Relaxed structures from a DFT study of Zn on Nb's site at the top of the slip by 1/2[1-11] on (110) in Nb (Im-3m)

They can include metastable forms and reference structures, such as a clean host or a free molecule. Learned potentials proposed many of the starting structures, and made any amorphous part.

A guest at one site (Nb107Zn), relaxed in r2SCAN with the slip held:
108
Lattice="7.6295 -5.3949 0 1.9074 10.7897 0 -1.4305 0 21.1812" pbc="T T T"
Nb 5.722 -4.046 1.077
Nb 1.915 -1.351 1.078
Nb 4.774 -1.354 1.08
Nb 7.625 -1.349 1.088
Nb 0.958 1.35 1.074
Nb 3.82 1.343 1.081
Nb 6.678 1.351 1.098
Nb 2.852 4.047 1.096
Nb 8.585 4.048 1.081
Nb 5.714 4.052 1.087
Nb 1.908 6.744 1.096
Nb 4.766 6.744 1.089
Nb 3.82 -2.702 3.414
Nb 6.691 -2.713 3.445
Nb 0.005 -0.002 3.415
Nb 2.869 -0.005 3.433
Nb 5.727 -0.017 3.442
Nb 1.921 2.711 3.409
Nb 4.763 2.701 3.429
Nb 7.607 2.688 3.41
Nb 0.948 5.399 3.446
Nb 3.805 5.414 3.445
Nb 6.674 5.396 3.435
Nb 2.854 8.104 3.446
Nb 1.003 1.346 5.71
Nb 3.834 1.338 5.745
Nb 8.538 4.048 5.704
Nb 5.694 4.058 5.749
Nb 5.743 -4.04 5.754
Nb 1.899 -1.363 5.754
Nb 4.792 -1.359 5.763
Nb 7.644 -1.356 5.776
Nb 6.676 1.365 5.767
Nb 2.85 4.037 5.764
Nb 4.752 6.75 5.769
Nb 1.889 6.755 5.777
Zn 0.001 -0.013 7.937
Nb 3.823 -2.7 8.082
Nb 6.739 -2.722 8.118
Nb 2.878 -0.08 8.058
Nb 5.748 0.012 8.126
Nb 1.909 2.611 8.099
Nb 4.764 2.703 8.089
Nb 7.626 2.785 8.096
Nb 0.946 5.4 8.135
Nb 3.779 5.395 8.127
Nb 6.665 5.465 8.06
Nb 2.807 8.116 8.109
Nb 1.387 0.048 10.47
Nb 8.145 5.359 10.472
Nb 5.251 -2.71 10.564
Nb 4.25 0.012 10.575
Nb 7.136 -0.015 10.625
Nb 3.338 2.732 10.599
Nb 6.208 2.66 10.597
Nb 0.471 2.757 10.624
Nb 2.401 5.399 10.626
Nb 5.29 5.382 10.573
Nb 1.433 8.029 10.616
Nb 4.281 8.112 10.558
Nb 6.183 -1.353 12.934
Nb 3.325 -1.344 12.908
Nb -0.49 1.334 12.891
Nb 2.375 1.345 12.912
Nb 5.235 1.349 12.933
Nb 1.432 4.045 12.948
Nb 4.31 4.045 12.932
Nb 7.16 4.049 12.91
Nb 0.481 6.742 12.949
Nb 3.354 6.75 12.935
Nb 6.207 6.743 12.91
Nb 2.39 9.455 12.888
Nb 5.243 -2.699 15.229
Nb 1.424 0.005 15.228
Nb 4.283 0.005 15.237
Nb 0.477 2.696 15.242
Nb 5.254 5.39 15.238
Nb 8.112 5.393 15.226
Nb 1.433 8.093 15.243
Nb 4.286 8.094 15.229
Nb 7.148 0 15.26
Nb 3.343 2.696 15.257
Nb 6.202 2.699 15.254
Nb 2.387 5.392 15.26
Nb 3.338 -1.347 17.575
Nb 6.193 -1.343 17.59
Nb -0.475 1.35 17.58
Nb 2.383 1.352 17.589
Nb 5.244 1.352 17.6
Nb 1.425 4.047 17.598
Nb 4.292 4.044 17.602
Nb 7.155 4.043 17.591
Nb 0.477 6.743 17.602
Nb 3.339 6.74 17.592
Nb 6.203 6.74 17.578
Nb 2.387 9.438 17.577
Nb 5.246 -2.7 19.914
Nb 1.432 -0.001 19.914
Nb 4.286 -0.005 19.931
Nb 7.147 0.003 19.935
Nb 0.475 2.7 19.926
Nb 3.334 2.698 19.934
Nb 6.199 2.699 19.938
Nb 2.383 5.401 19.94
Nb 5.248 5.393 19.925
Nb 8.111 5.393 19.916
Nb 1.435 8.094 19.926
Nb 4.294 8.089 19.921

A guest at one site (Nb107Zn), relaxed in r2SCAN with the slip held:
108
Lattice="7.6295 -5.3949 0 1.9074 10.7897 0 -1.4305 0 21.1812" pbc="T T T"
Nb 5.733 -4.052 1.105
Nb 7.633 -1.354 1.097
Nb 1.907 -1.344 1.103
Nb 4.768 -1.35 1.066
Nb 0.958 1.348 1.091
Nb 6.671 1.349 1.088
Nb 3.803 1.354 1.101
Nb 5.719 4.048 1.089
Nb 8.578 4.035 1.068
Nb 2.864 4.056 1.065
Nb 1.908 6.743 1.083
Nb 4.772 6.746 1.09
Nb 3.817 -2.699 3.442
Nb 6.689 -2.71 3.438
Nb -0.002 -0.006 3.412
Nb 2.847 0.014 3.44
Nb 5.721 0 3.44
Nb 1.906 2.702 3.409
Nb 4.767 2.7 3.43
Nb 7.642 2.711 3.432
Nb 0.952 5.39 3.423
Nb 3.804 5.383 3.43
Nb 6.679 5.393 3.431
Nb 2.864 8.097 3.427
Nb 5.713 -4.046 5.747
Nb 7.618 -1.355 5.736
Nb 1.913 -1.343 5.737
Nb 4.767 -1.348 5.739
Zn 0.96 1.355 5.742
Nb 3.824 1.352 5.74
Nb 6.69 1.355 5.74
Nb 5.723 4.047 5.743
Nb 1.909 6.74 5.736
Nb 4.755 6.735 5.741
Nb 2.837 4.013 5.75
Nb 8.604 4.074 5.752
Nb 3.816 -2.684 8.059
Nb 6.69 -2.708 8.07
Nb 0.009 -0.037 8.077
Nb 2.845 0.01 8.064
Nb 5.722 -0.008 8.056
Nb 1.9 2.73 8.087
Nb 4.768 2.696 8.084
Nb 7.641 2.702 8.073
Nb 0.95 5.394 8.085
Nb 3.803 5.391 8.076
Nb 6.676 5.399 8.086
Nb 2.866 8.089 8.082
Nb 5.245 -2.695 10.576
Nb 1.422 -0.011 10.562
Nb 4.289 0.003 10.569
Nb 7.141 0.011 10.577
Nb 0.477 2.708 10.569
Nb 3.341 2.693 10.596
Nb 6.197 2.704 10.58
Nb 2.387 5.383 10.586
Nb 5.254 5.391 10.58
Nb 8.108 5.402 10.593
Nb 1.43 8.094 10.584
Nb 4.301 8.082 10.576
Nb 3.338 -1.349 12.923
Nb 6.195 -1.342 12.926
Nb 2.377 1.343 12.931
Nb 5.237 1.35 12.927
Nb -0.475 1.354 12.93
Nb 1.428 4.046 12.921
Nb 7.157 4.042 12.931
Nb 4.293 4.051 12.934
Nb 0.476 6.741 12.924
Nb 3.343 6.742 12.926
Nb 6.207 6.745 12.93
Nb 2.387 9.436 12.926
Nb 5.245 -2.695 15.246
Nb 1.432 -0.006 15.246
Nb 4.286 0 15.246
Nb 7.147 0.007 15.241
Nb 0.475 2.701 15.246
Nb 3.337 2.7 15.248
Nb 6.198 2.699 15.248
Nb 2.383 5.395 15.244
Nb 8.112 5.393 15.248
Nb 1.433 8.087 15.247
Nb 4.296 8.088 15.245
Nb 5.249 5.394 15.25
Nb 3.339 -1.348 17.597
Nb 6.197 -1.347 17.586
Nb -0.478 1.346 17.594
Nb 5.239 1.346 17.597
Nb 2.379 1.353 17.587
Nb 4.29 4.049 17.593
Nb 7.156 4.042 17.595
Nb 1.427 4.051 17.589
Nb 0.477 6.742 17.587
Nb 3.344 6.747 17.598
Nb 6.204 6.742 17.593
Nb 2.388 9.435 17.593
Nb 5.247 -2.699 19.934
Nb 1.434 0 19.932
Nb 4.29 0.002 19.931
Nb 7.145 -0.001 19.929
Nb 0.477 2.7 19.922
Nb 3.336 2.7 19.93
Nb 6.198 2.699 19.933
Nb 2.382 5.395 19.932
Nb 5.247 5.397 19.933
Nb 8.108 5.391 19.927
Nb 1.432 8.091 19.934
Nb 4.295 8.091 19.935

A guest at one site (Nb107Zn), relaxed in r2SCAN with the slip held:
108
Lattice="7.6295 -5.3949 0 1.9074 10.7897 0 -1.4305 0 21.1812" pbc="T T T"
Nb 5.741 -4.055 1.096
Nb 4.773 -1.352 1.101
Nb 7.63 -1.352 1.086
Nb 1.895 -1.345 1.096
Nb 0.962 1.347 1.074
Nb 3.814 1.342 1.088
Nb 6.681 1.365 1.09
Nb 2.85 4.035 1.09
Nb 8.574 4.044 1.071
Nb 5.719 4.054 1.091
Nb 1.905 6.749 1.089
Nb 4.77 6.748 1.101
Nb 3.817 -2.7 3.416
Nb 6.686 -2.692 3.418
Zn -0.003 -0.004 3.406
Nb 2.868 -0.004 3.415
Nb 5.733 0.008 3.424
Nb 1.903 2.682 3.424
Nb 4.767 2.698 3.43
Nb 7.634 2.717 3.425
Nb 0.952 5.397 3.428
Nb 3.802 5.389 3.423
Nb 6.668 5.396 3.42
Nb 2.857 8.088 3.419
Nb 5.737 -4.053 5.714
Nb 4.78 -1.354 5.713
Nb 7.638 -1.357 5.739
Nb 1.896 -1.345 5.718
Nb 0.964 1.346 5.736
Nb 3.817 1.341 5.737
Nb 6.683 1.362 5.739
Nb 2.85 4.034 5.739
Nb 8.577 4.05 5.74
Nb 5.717 4.053 5.738
Nb 4.758 6.747 5.712
Nb 1.898 6.755 5.74
Nb 3.816 -2.698 8.078
Nb 6.692 -2.708 8.065
Nb 0.002 -0.003 8.065
Nb 2.862 -0.017 8.056
Nb 5.728 -0.009 8.079
Nb 1.925 2.688 8.103
Nb 4.769 2.698 8.086
Nb 7.61 2.711 8.102
Nb 0.951 5.396 8.089
Nb 3.81 5.404 8.078
Nb 6.678 5.414 8.056
Nb 2.843 8.097 8.065
Nb 5.243 -2.698 10.571
Nb 1.424 0.009 10.576
Nb 4.28 0.006 10.574
Nb 7.147 -0.003 10.591
Nb 0.468 2.705 10.585
Nb 3.339 2.707 10.592
Nb 6.202 2.684 10.591
Nb 2.389 5.397 10.588
Nb 5.257 5.387 10.574
Nb 8.11 5.389 10.576
Nb 1.441 8.089 10.587
Nb 4.292 8.093 10.567
Nb 3.335 -1.347 12.925
Nb 6.191 -1.346 12.93
Nb -0.482 1.35 12.928
Nb 2.38 1.349 12.928
Nb 5.244 1.35 12.932
Nb 1.429 4.045 12.936
Nb 4.293 4.048 12.931
Nb 7.159 4.044 12.932
Nb 0.481 6.739 12.937
Nb 3.345 6.743 12.928
Nb 6.198 6.743 12.926
Nb 2.39 9.44 12.926
Nb 5.242 -2.693 15.244
Nb 1.427 0.002 15.243
Nb 0.473 2.701 15.248
Nb 3.337 2.699 15.249
Nb 5.25 5.392 15.247
Nb 8.108 5.394 15.247
Nb 1.434 8.087 15.248
Nb 4.293 8.09 15.248
Nb 4.285 0.002 15.251
Nb 7.15 0.002 15.252
Nb 6.203 2.696 15.254
Nb 2.389 5.392 15.258
Nb 3.338 -1.347 17.595
Nb 6.192 -1.348 17.601
Nb -0.476 1.349 17.587
Nb 2.383 1.344 17.597
Nb 5.245 1.355 17.604
Nb 1.426 4.041 17.605
Nb 7.156 4.047 17.594
Nb 4.292 4.052 17.601
Nb 0.479 6.743 17.603
Nb 3.339 6.74 17.598
Nb 6.2 6.747 17.594
Nb 2.388 9.435 17.595
Nb 5.254 -2.705 19.945
Nb 1.425 -0.003 19.945
Nb 4.288 0 19.941
Nb 7.147 0.003 19.935
Nb 0.483 2.7 19.913
Nb 3.333 2.699 19.932
Nb 6.189 2.697 19.914
Nb 2.382 5.397 19.942
Nb 5.255 5.396 19.947
Nb 8.112 5.393 19.934
Nb 1.428 8.097 19.947
Nb 4.295 8.089 19.917

A guest at one site (Nb107Zn), relaxed in r2SCAN with the slip held:
108
Lattice="7.6295 -5.3949 0 1.9074 10.7897 0 -1.4305 0 21.1812" pbc="T T T"
Nb 5.711 -4.041 1.08
Nb 1.909 -1.361 1.079
Nb 4.767 -1.347 1.082
Nb 7.626 -1.338 1.075
Zn 0.954 1.35 1.088
Nb 3.826 1.348 1.076
Nb 6.687 1.362 1.083
Nb 2.847 4.024 1.08
Nb 5.723 4.046 1.078
Nb 8.597 4.066 1.08
Nb 1.907 6.741 1.078
Nb 4.758 6.73 1.081
Nb 3.813 -2.695 3.401
Nb 6.685 -2.705 3.403
Nb -0.006 -0.001 3.424
Nb 2.848 0.01 3.403
Nb 5.721 -0.002 3.401
Nb 1.912 2.699 3.428
Nb 4.77 2.695 3.414
Nb 7.642 2.709 3.415
Nb 0.951 5.389 3.416
Nb 3.805 5.381 3.413
Nb 6.679 5.399 3.416
Nb 2.864 8.095 3.417
Nb 5.729 -4.048 5.72
Nb 7.631 -1.355 5.72
Nb 1.904 -1.343 5.722
Nb 4.767 -1.35 5.748
Nb 0.95 1.35 5.726
Nb 6.674 1.348 5.727
Nb 3.81 1.354 5.716
Nb 5.724 4.047 5.735
Nb 1.908 6.742 5.733
Nb 4.771 6.743 5.727
Nb 8.58 4.04 5.752
Nb 2.867 4.053 5.75
Nb 3.815 -2.695 8.082
Nb 6.678 -2.699 8.079
Nb 0.002 -0.005 8.084
Nb 2.862 0.003 8.075
Nb 5.719 -0.004 8.082
Nb 1.907 2.702 8.083
Nb 4.768 2.696 8.08
Nb 7.63 2.701 8.078
Nb 0.945 5.399 8.077
Nb 3.813 5.393 8.078
Nb 6.677 5.393 8.08
Nb 2.868 8.09 8.077
Nb 5.245 -2.695 10.584
Nb 1.432 -0.003 10.585
Nb 4.288 -0.001 10.586
Nb 7.151 0.003 10.582
Nb 0.475 2.699 10.586
Nb 3.339 2.697 10.585
Nb 6.199 2.699 10.585
Nb 2.386 5.394 10.583
Nb 5.247 5.395 10.585
Nb 8.107 5.396 10.589
Nb 1.429 8.092 10.583
Nb 4.292 8.089 10.583
Nb 3.337 -1.348 12.935
Nb 6.199 -1.348 12.931
Nb -0.477 1.349 12.935
Nb 5.241 1.347 12.935
Nb 2.381 1.35 12.93
Nb 1.431 4.048 12.931
Nb 4.292 4.047 12.931
Nb 7.154 4.044 12.935
Nb 0.476 6.742 12.929
Nb 3.342 6.746 12.936
Nb 6.202 6.743 12.932
Nb 2.384 9.439 12.931
Nb 0.478 2.7 15.248
Nb 5.246 -2.698 15.256
Nb 1.431 -0.002 15.254
Nb 4.291 0.001 15.251
Nb 7.147 0 15.254
Nb 3.338 2.697 15.254
Nb 6.199 2.701 15.256
Nb 2.383 5.392 15.255
Nb 5.246 5.399 15.255
Nb 8.108 5.393 15.253
Nb 1.433 8.089 15.255
Nb 4.292 8.091 15.253
Nb 6.204 -1.353 17.614
Nb 3.34 -1.349 17.581
Nb -0.472 1.347 17.605
Nb 2.373 1.349 17.615
Nb 5.238 1.35 17.603
Nb 4.289 4.048 17.597
Nb 7.147 4.038 17.581
Nb 1.434 4.053 17.578
Nb 0.474 6.743 17.595
Nb 3.341 6.746 17.602
Nb 6.211 6.741 17.614
Nb 2.383 9.446 17.612
Nb 5.257 -2.705 19.945
Nb 1.421 0.005 19.948
Nb 4.291 0 19.949
Nb 7.15 -0.003 19.929
Nb 0.48 2.696 19.925
Nb 3.335 2.694 19.931
Nb 6.206 2.712 19.934
Nb 2.375 5.383 19.932
Nb 5.247 5.399 19.932
Nb 8.104 5.392 19.922
Nb 1.432 8.096 19.929
Nb 4.293 8.094 19.95

A guest at one site (Nb107Zn), relaxed in r2SCAN with the slip held:
108
Lattice="7.6295 -5.3949 0 1.9074 10.7897 0 -1.4305 0 21.1812" pbc="T T T"
Nb 5.724 -4.042 1.059
Nb 1.903 -1.351 1.082
Nb 7.627 -1.353 1.056
Nb 4.755 -1.341 1.058
Nb 0.968 1.342 1.055
Nb 6.675 1.344 1.074
Nb 3.823 1.351 1.086
Nb 2.859 4.044 1.074
Nb 5.711 4.031 1.073
Nb 8.582 4.05 1.075
Nb 4.77 6.748 1.077
Nb 1.916 6.757 1.074
Nb 3.809 -2.691 3.402
Nb 6.676 -2.699 3.432
Nb 0.009 -0.001 3.401
Nb 2.86 0 3.409
Nb 5.713 0.001 3.4
Nb 1.911 2.692 3.401
Nb 4.774 2.703 3.433
Nb 7.631 2.697 3.419
Nb 0.951 5.393 3.411
Nb 3.815 5.396 3.416
Nb 6.679 5.396 3.412
Nb 2.857 8.089 3.434
Nb 5.722 -4.048 5.738
Nb 1.908 -1.348 5.74
Nb 4.768 -1.35 5.731
Nb 7.629 -1.348 5.734
Nb 3.813 1.348 5.738
Nb 6.676 1.345 5.733
Nb 0.952 1.351 5.733
Nb 2.859 4.047 5.732
Nb 5.721 4.043 5.731
Nb 8.584 4.048 5.736
Nb 1.91 6.747 5.733
Nb 4.774 6.744 5.734
Nb 3.816 -2.698 8.085
Nb 6.676 -2.698 8.081
Nb 0.003 -0.002 8.086
Nb 2.862 0.002 8.084
Nb 5.721 0.002 8.082
Nb 1.906 2.701 8.083
Nb 4.766 2.696 8.082
Nb 7.628 2.696 8.086
Nb 0.952 5.394 8.079
Nb 3.816 5.394 8.085
Nb 6.679 5.395 8.083
Nb 2.861 8.091 8.083
Nb 5.245 -2.697 10.59
Nb 1.43 -0.002 10.587
Nb 4.289 0.002 10.585
Nb 7.15 0 10.588
Nb 0.476 2.698 10.585
Nb 3.338 2.698 10.588
Nb 6.2 2.699 10.585
Nb 2.383 5.396 10.585
Nb 5.247 5.396 10.592
Nb 8.108 5.392 10.588
Nb 1.433 8.093 10.589
Nb 4.293 8.089 10.588
Nb 3.34 -1.351 12.938
Nb 6.2 -1.347 12.933
Nb -0.476 1.35 12.939
Nb 2.384 1.348 12.931
Nb 5.245 1.347 12.935
Nb 1.425 4.045 12.937
Nb 4.289 4.043 12.938
Nb 7.153 4.05 12.938
Nb 0.478 6.747 12.94
Nb 3.34 6.743 12.939
Nb 6.2 6.743 12.937
Nb 2.385 9.441 12.933
Nb 5.245 -2.696 15.239
Nb 3.342 2.701 15.237
Nb 1.425 8.087 15.238
Nb 1.432 0 15.262
Nb 4.282 0.001 15.27
Nb 7.149 -0.001 15.258
Nb 0.483 2.691 15.269
Nb 6.197 2.698 15.252
Nb 2.384 5.394 15.254
Nb 5.248 5.397 15.26
Nb 8.115 5.394 15.271
Nb 4.288 8.098 15.27
Nb 6.198 -1.353 17.611
Nb 3.323 -1.342 17.616
Nb -0.464 1.341 17.613
Nb 5.247 1.345 17.596
Nb 2.389 1.351 17.589
Nb 1.429 4.042 17.594
Nb 4.283 4.032 17.597
Nb 7.153 4.051 17.596
Nb 3.34 6.746 17.597
Nb 6.201 6.748 17.614
Nb 0.488 6.759 17.598
Nb 2.375 9.439 17.585
Nb 5.245 -2.697 19.926
Zn 1.431 0 19.926
Nb 4.306 0 19.923
Nb 7.164 0.011 19.924
Nb 0.478 2.713 19.926
Nb 3.326 2.677 19.925
Nb 6.199 2.697 19.926
Nb 2.384 5.395 19.926
Nb 5.234 5.384 19.928
Nb 8.092 5.395 19.929
Nb 1.442 8.113 19.927
Nb 4.291 8.077 19.926
